Relaxed point defects in Cu2ZnGeS4 (I-42m)

Each is one defect in a periodic cell, named by the atoms that it adds and removes. Nearby atoms may have rearranged, and its site needn't be the most stable one. Unless it was free, the lattice is the bulk crystal's, which may come from another functional.

Cu in place of one Zn atom (Cu33Ge16S64Zn15, charge -1), relaxed in r2SCAN+rVV10:
128
Lattice="10.52 10.52 0 -10.52 10.52 0 0 10.52 10.5813" pbc="T T T"
Zn -0.001 5.245 -0.001
Ge 2.631 7.889 0.004
Zn -0.001 10.52 -0.001
Zn 5.276 10.522 0
Cu 10.517 10.518 0.003
Ge -7.914 13.126 0.039
Ge -2.632 13.151 0.003
Ge 2.631 13.151 -0.001
Zn -5.262 15.778 0.002
Ge -2.609 18.433 0.037
S -1.359 3.908 1.337
S -3.909 6.617 1.346
S 1.348 6.616 1.348
S -6.617 9.165 1.336
S -1.353 9.172 1.346
S 3.906 9.174 1.347
S -9.196 11.849 1.323
S -3.91 11.874 1.348
S 1.35 11.875 1.347
S 6.614 11.883 1.338
S -6.606 14.439 1.348
S -1.351 14.431 1.346
S 3.906 14.43 1.347
S -3.919 17.126 1.344
S 1.357 17.139 1.337
S -1.327 19.717 1.319
Cu 0.011 2.619 2.62
Cu -2.627 5.254 2.636
Cu -5.265 7.891 2.638
Cu -7.899 10.529 2.619
Cu -2.628 10.518 2.649
Cu 2.632 10.519 2.65
Cu 7.904 10.508 2.617
Cu -5.261 13.148 2.649
Cu 5.266 13.147 2.639
Cu -7.888 15.777 2.647
Cu -2.628 15.779 2.645
Cu 2.632 15.783 2.637
Cu -5.258 18.409 2.647
Cu -0.012 18.417 2.618
Cu 0 7.889 2.652
Cu 0.002 13.149 2.65
S -1.277 6.537 3.946
S -3.982 9.243 3.945
S -6.538 11.792 3.938
S 3.99 11.802 3.946
S -9.247 14.501 3.935
S -3.978 14.505 3.949
S 1.284 14.509 3.946
S 6.541 14.508 3.94
S -1.266 17.064 3.936
S 3.985 17.062 3.943
S -3.971 19.773 3.931
S 1.277 19.768 3.931
S -1.274 22.321 3.932
S 1.279 9.248 3.951
S -1.275 11.802 3.95
S -6.539 17.066 3.951
Zn -2.622 7.897 5.296
Ge -5.261 10.524 5.292
Ge 0 10.521 5.308
Zn -7.892 13.149 5.277
Zn -2.631 13.15 5.302
Zn 2.626 13.142 5.295
Ge -10.512 15.777 5.292
Ge -5.263 15.778 5.291
Ge -0.008 15.777 5.293
Ge 5.259 15.777 5.291
Zn -7.893 18.412 5.304
Zn -2.629 18.41 5.275
Zn 2.62 18.415 5.282
Ge -5.26 21.024 5.291
Ge -0.001 21.04 5.276
Zn -2.627 23.662 5.283
S -1.282 9.25 6.649
S -3.983 11.796 6.642
S 1.276 11.803 6.649
S -6.547 14.503 6.631
S -1.274 14.498 6.646
S 3.978 14.505 6.64
S -9.253 17.067 6.646
S -3.982 17.064 6.629
S 1.28 17.057 6.636
S 6.536 17.063 6.636
S -6.55 19.772 6.65
S -1.281 19.765 6.63
S 3.98 19.76 6.635
S -3.988 22.322 6.634
S 1.277 22.322 6.63
S -1.286 25.027 6.635
Cu -5.259 13.15 7.932
Cu -7.891 15.781 7.934
Cu -2.63 15.777 7.933
Cu 2.629 15.773 7.944
Cu 7.891 15.784 7.941
Cu -5.259 18.408 7.931
Cu 0.003 18.408 7.928
Cu 5.267 18.41 7.941
Cu -2.629 21.04 7.93
Cu 2.63 21.038 7.931
Cu -5.263 23.666 7.94
Cu 0.001 23.668 7.928
Cu -0.008 13.136 7.962
Cu -10.509 18.421 7.959
Cu -7.904 21.028 7.965
Cu 7.896 21.054 7.96
S -3.914 14.439 9.234
S 1.359 14.427 9.245
S -6.603 17.129 9.236
S -1.349 17.138 9.232
S 3.908 17.139 9.235
S -3.904 19.693 9.233
S 1.355 19.691 9.235
S 6.616 19.686 9.244
S -6.615 22.404 9.243
S -1.35 22.397 9.234
S 3.908 22.396 9.233
S -3.904 24.949 9.233
S 1.353 24.95 9.234
S -1.358 27.661 9.242
S -1.326 11.85 9.26
S -9.195 19.717 9.264
Ge -2.607 13.126 10.544
Ge -7.914 18.432 10.544
Zn -5.26 15.779 10.576
Ge -2.631 18.409 10.579
Zn -5.277 21.041 10.579
Zn -0.001 26.317 10.579

One Cu vacancy (Cu31Ge16S64Zn16, charge -1), relaxed in r2SCAN+rVV10:
127
Lattice="10.52 10.52 0 -10.52 10.52 0 0 10.52 10.5813" pbc="T T T"
Ge -2.612 2.66 0.02
Zn -0.036 5.192 0.046
Zn -5.256 5.262 0.002
Ge -2.627 7.875 0.003
Ge 2.616 7.87 0.015
Zn -5.269 10.514 0.001
Zn 5.268 10.525 0.008
Ge -7.913 13.115 0.027
Ge -2.634 13.142 0
Ge 2.629 13.149 0.001
Zn -5.269 15.77 0.006
Ge -2.62 18.421 0.015
Ge 2.622 18.418 0.004
Zn -10.488 10.587 0.05
S -1.353 9.163 1.349
S 3.907 9.164 1.345
S 1.349 11.871 1.348
S 6.617 11.873 1.342
S -6.621 14.431 1.343
S -1.357 14.43 1.346
S 3.907 14.429 1.349
S -3.912 17.136 1.346
S -1.313 3.812 1.387
S -3.901 6.607 1.358
S 1.346 6.591 1.354
S -6.629 9.179 1.357
S -3.913 11.871 1.351
S -9.223 11.975 1.398
S 1.344 17.139 1.351
S -1.355 19.712 1.353
Cu -2.583 5.219 2.604
Cu -5.265 7.889 2.639
Cu 0.001 7.872 2.649
Cu -2.629 10.511 2.646
Cu 2.636 10.514 2.646
Cu -7.94 10.559 2.605
Cu -5.273 13.144 2.647
Cu -0.001 13.147 2.647
Cu 5.273 13.148 2.646
Cu -2.632 15.778 2.648
Cu 2.633 15.781 2.645
Cu -0.004 18.424 2.648
Cu -7.926 15.726 2.686
Cu -5.261 18.405 2.656
Cu -2.59 21.086 2.69
S -3.985 9.243 3.948
S 1.278 9.243 3.942
S -6.556 11.799 3.941
S -1.276 11.798 3.948
S 3.989 11.801 3.946
S -9.332 14.459 3.909
S -3.986 14.502 3.946
S 1.28 14.506 3.945
S 6.561 14.502 3.939
S -6.545 17.046 3.939
S -1.274 17.06 3.945
S -3.973 19.776 3.937
S -1.172 22.365 3.897
S -1.278 6.53 3.952
S 3.988 17.059 3.95
S 1.282 19.772 3.952
Zn -7.956 13.178 5.248
Zn -2.565 23.63 5.244
Zn -2.624 7.88 5.286
Ge -5.277 10.527 5.283
Ge 0.002 10.514 5.296
Zn -2.636 13.149 5.295
Zn 2.634 13.148 5.295
Ge -10.491 15.755 5.275
Ge -5.275 15.771 5.295
Ge -0.003 15.777 5.296
Ge 5.276 15.763 5.281
Zn -7.891 18.4 5.292
Zn -2.635 18.413 5.292
Zn 2.621 18.416 5.287
Ge -5.25 21.039 5.294
Ge -0.032 21.057 5.272
S -1.289 9.249 6.64
S -3.993 11.799 6.635
S 1.273 11.803 6.64
S -6.558 14.493 6.628
S -1.28 14.501 6.643
S 3.987 14.504 6.637
S -9.247 17.072 6.642
S -3.989 17.054 6.635
S 1.281 17.053 6.64
S 6.532 17.06 6.636
S -6.54 19.766 6.637
S -1.28 19.75 6.642
S 3.981 19.762 6.639
S -3.97 22.329 6.623
S 1.273 22.306 6.635
S -1.283 25.034 6.635
Cu 0 7.9 7.942
Cu -2.632 15.775 7.945
Cu 2.638 15.772 7.941
Cu 7.894 15.785 7.936
Cu -5.261 18.404 7.937
Cu 0.002 18.393 7.943
Cu 5.262 18.406 7.937
Cu -7.891 21.037 7.944
Cu -2.631 21.034 7.933
Cu 2.623 21.029 7.936
Cu 7.881 21.043 7.941
Cu -5.248 23.666 7.932
Cu -0.001 23.666 7.92
Cu 5.246 23.664 7.931
Cu 2.626 26.297 7.932
Cu 0.001 13.147 7.954
S -1.365 11.875 9.241
S -3.924 14.428 9.233
S 1.368 14.429 9.243
S -6.618 17.138 9.241
S -1.343 17.12 9.25
S 3.91 17.139 9.238
S -3.903 19.683 9.241
S 1.355 19.68 9.241
S 6.614 19.686 9.239
S -6.601 22.396 9.236
S -1.349 22.394 9.234
S 3.902 22.388 9.237
S 1.35 24.947 9.236
S -3.9 24.954 9.236
S -1.352 27.664 9.238
S -9.178 19.705 9.253
Zn -0.003 21.032 10.58
Zn -0.002 26.304 10.58
